Relaxed structures from a DFT study of a Si dangling bond (backed by three Si, a centre of the Pb family) near the interface of nitrided SiO2 on Si(001)

They can include metastable forms and reference structures, such as a clean host or a free molecule. Learned potentials proposed many of the starting structures, and made any amorphous part.

A reaction's end (H6N9O79Si169, net moment 1 μB), relaxed in HSE06:
263
Lattice="12.1738 0 0 0 12.1738 0 0.1774 0.0424 29.7856" pbc="T T T"
O 0.737 5.749 0.162
O 4.876 9.828 0.187
O 7.218 2.583 0.339
Si 10.699 11.729 0.343
Si 1.612 0.291 0.378
Si 8.764 3.043 0.575
Si 4.022 5.37 0.577
Si 10.766 7.874 0.617
Si 6.367 10.359 0.626
Si 5.782 1.909 0.683
O 1.286 3.395 0.668
Si 3.425 9.268 0.729
Si 8.496 6.984 0.751
Si 0.072 6.332 1.58
Si 9.795 1.256 1.751
Si 1.411 2.197 1.772
Si 10.943 9.876 1.816
Si 4.857 3.657 1.922
Si 8.615 4.954 1.907
Si 3.755 7.283 1.891
Si 7.351 8.636 1.916
Si 6.102 0.029 2.016
Si 2.421 10.927 1.967
Si 11.643 1.833 3.119
Si 10.563 5.433 3.107
Si 1.84 6.75 3.138
Si 8.029 0.607 3.227
Si 6.741 4.314 3.212
Si 3.083 2.96 3.266
Si 5.56 7.909 3.253
Si 9.169 9.278 3.253
Si 0.598 10.295 3.251
Si 4.238 11.633 3.307
Si 0.038 0.016 4.538
Si 7.382 2.465 4.542
Si 11.061 3.641 4.536
Si 2.434 4.876 4.494
Si 9.86 7.321 4.453
Si 6.153 6.097 4.609
Si 1.253 8.5 4.596
Si 4.9 9.752 4.574
Si 3.703 1.235 4.699
Si 8.581 11.019 4.668
Si 9.211 3.07 5.896
Si 0.67 4.27 5.921
Si 4.276 5.477 5.885
Si 8.031 6.713 5.874
Si 11.604 7.908 5.927
Si 3.091 9.126 5.931
Si 6.725 10.37 5.944
Si 1.838 0.612 5.96
Si 5.578 1.849 5.954
Si 10.433 11.603 5.966
Si 6.146 0.014 7.31
Si 9.811 1.26 7.289
Si 1.271 2.462 7.298
Si 4.92 3.677 7.278
Si 8.605 4.897 7.265
Si 0.051 6.09 7.284
Si 3.7 7.291 7.273
Si 7.379 8.525 7.256
Si 11.024 9.744 7.29
Si 2.476 10.949 7.286
Si 7.991 0.619 8.637
Si 6.756 4.296 8.619
Si 1.883 6.694 8.642
Si 5.542 7.904 8.614
Si 9.188 9.139 8.634
Si 4.303 11.572 8.637
Si 11.626 1.865 8.655
Si 3.103 3.059 8.654
Si 10.411 5.499 8.651
Si 0.676 10.329 8.656
Si 3.697 1.219 9.995
Si 7.376 2.456 9.964
Si 11.032 3.689 10.013
Si 2.511 4.893 10.026
Si 6.151 6.105 10.008
Si 9.793 7.322 10.013
Si 1.279 8.501 10.021
Si 4.902 9.728 9.976
Si 8.585 10.96 9.991
Si 0.074 12.185 9.969
Si 5.546 1.835 11.304
Si 9.195 3.073 11.334
Si 6.734 10.334 11.311
Si 10.438 11.563 11.314
Si 1.878 0.598 11.361
Si 0.684 4.283 11.38
Si 4.334 5.533 11.399
Si 7.974 6.694 11.377
Si 11.622 7.913 11.378
Si 3.094 9.12 11.385
Si 9.849 1.23 12.629
Si 6.096 12.156 12.64
Si 1.317 2.44 12.704
Si 4.995 3.664 12.669
Si 8.597 4.863 12.742
Si 7.329 8.529 12.7
Si 11.038 9.768 12.707
Si 2.429 10.933 12.742
Si 12.22 6.093 12.753
Si 3.72 7.353 12.819
Si 7.97 0.633 13.869
Si 11.656 1.817 14.033
Si 3.193 3.057 14.004
Si 9.179 9.169 13.973
Si 4.275 11.548 14.034
Si 6.781 4.229 14.099
Si 10.412 5.44 14.129
Si 1.833 6.737 14.135
Si 5.577 7.973 14.187
Si 0.617 10.351 14.185
Si 3.764 1.229 15.36
Si 7.425 2.342 15.363
Si 2.529 4.845 15.353
Si 9.769 7.336 15.353
Si 8.586 11.022 15.391
Si 12.202 0.058 15.516
Si 11.05 3.578 15.47
Si 6.17 6.031 15.476
Si 4.971 9.88 15.548
Si 1.189 8.523 15.592
H 8.907 9.943 16.444
Si 5.748 1.293 16.616
Si 10.148 0.064 16.7
Si 1.878 0.92 16.72
Si 9.384 2.432 16.668
Si 0.886 3.867 16.69
Si 4.176 5.827 16.71
Si 7.909 6.986 16.712
Si 6.601 11.246 16.694
Si 3.196 8.896 16.807
Si 11.373 8.098 16.866
H 10.835 9.485 16.94
O 3.724 7.366 17.011
O 7.116 8.434 17.039
O 1.399 2.405 17.254
H 5.567 1.869 17.974
O 0.724 4.882 17.95
O 2.345 12.155 17.983
O 9.032 3.23 18.098
O 4.229 5.174 18.207
N 9.993 11.407 18.249
N 7.199 10.812 18.337
N 3.018 9.498 18.449
O 0.43 10.489 18.388
Si 7.025 9.111 18.525
Si 1.969 10.813 18.814
Si 8.416 6.698 19.002
O 5.576 8.784 19.116
Si 8.485 11.69 19.076
Si 11.187 7.48 19.223
Si 11.209 10.598 19.205
O 8.185 1.114 19.267
O 8.15 8.294 19.379
Si 8.383 2.713 19.494
Si 0.838 5.232 19.52
O 7.154 5.862 19.546
Si 4.062 8.753 19.633
Si 3.808 5.6 19.719
N 9.952 6.217 19.66
O 0.425 6.8 19.692
O 6.911 3.31 19.864
O 3.71 7.2 19.933
N 10.962 9.031 20.037
O 2.338 4.993 20.062
O 11.881 4.357 20.278
O 1.984 11.075 20.405
O 11.36 11.701 20.403
Si 6.548 4.748 20.533
O 8.769 11.175 20.591
Si 10.366 4.81 20.691
O 4.949 4.936 20.66
N 9.39 3.313 20.787
O 4.004 9.611 21.008
Si 10.091 11.686 21.411
Si 2.892 10.597 21.651
Si 10.714 9.028 21.774
O 7.325 4.996 21.935
O 9.835 0.914 22.07
O 10.495 5.342 22.236
O 9.403 8.208 22.235
Si 9.308 2.408 22.298
O 3.464 11.949 22.317
O 10.461 10.505 22.419
O 12.01 8.483 22.58
O 2.111 9.748 22.764
O 7.849 2.23 23.023
O 5.832 0.523 23.078
O 10.376 3.016 23.329
Si 7.039 5.647 23.384
Si 10.984 4.492 23.53
O 5.443 5.535 23.469
O 7.434 7.208 23.543
Si 4.302 0.322 23.569
O 0.416 4.444 23.626
Si 0.906 9.121 23.614
Si 8.73 8.175 23.718
Si 6.979 1.234 23.979
O 2.892 5.255 24.013
O 3.841 1.767 24.17
O 8.365 9.648 24.314
O 7.781 4.775 24.531
O 7.897 0.072 24.572
Si 4.369 5.437 24.639
H 9.665 7.548 24.646
O 1.389 7.924 24.584
O 0.33 10.276 24.571
Si 1.569 4.655 24.725
O 4.173 11.396 24.75
O 10.353 5.038 24.909
O 10.259 11.443 25.101
O 6.178 1.967 25.223
Si 8.705 10.994 25.164
Si 4.622 2.465 25.438
O 4.656 4.085 25.482
O 4.527 6.791 25.505
O 1.883 3.315 25.561
Si 8.959 4.639 25.639
Si 11.631 10.912 25.753
O 1.1 5.672 25.865
O 5.353 9.392 25.917
Si 0.876 7.241 25.957
O 11.48 7.432 26.24
Si 4.358 10.66 26.158
O 9.048 3.149 26.266
Si 5.251 7.863 26.479
O 0.32 12.045 26.504
O 2.978 10.017 26.727
O 8.341 10.774 26.722
O 8.686 5.65 26.845
O 6.719 7.361 26.846
N 3.777 2.06 26.907
O 11.236 9.869 26.913
Si 2.288 2.938 27.084
O 1.669 7.815 27.225
O 9.198 8.186 27.264
Si 10.794 8.392 27.335
O 4.841 11.76 27.261
O 10.798 1.513 27.495
Si 8.135 7 27.505
Si 9.391 2.277 27.596
O 1.157 2.009 27.721
Si 2.852 8.749 27.736
Si 12.234 0.848 27.77
H 7.268 1.351 27.777
O 4.266 7.946 27.762
N 8.232 1.057 27.86
Si 4.205 0.861 28.059
O 2.325 4.234 28.078
Si 8.439 11.559 28.135
O 11.32 8.081 28.816
O 9.525 3.316 28.851
O 9.861 11.348 28.906
O 2.946 0.435 28.988
O 5.341 1.489 29.025
O 7.954 6.77 29.079
O 7.306 10.863 29.055
H 5.101 5.617 29.2
O 2.565 9.187 29.249
N 0.209 0.118 29.356
Si 2.081 4.684 29.632
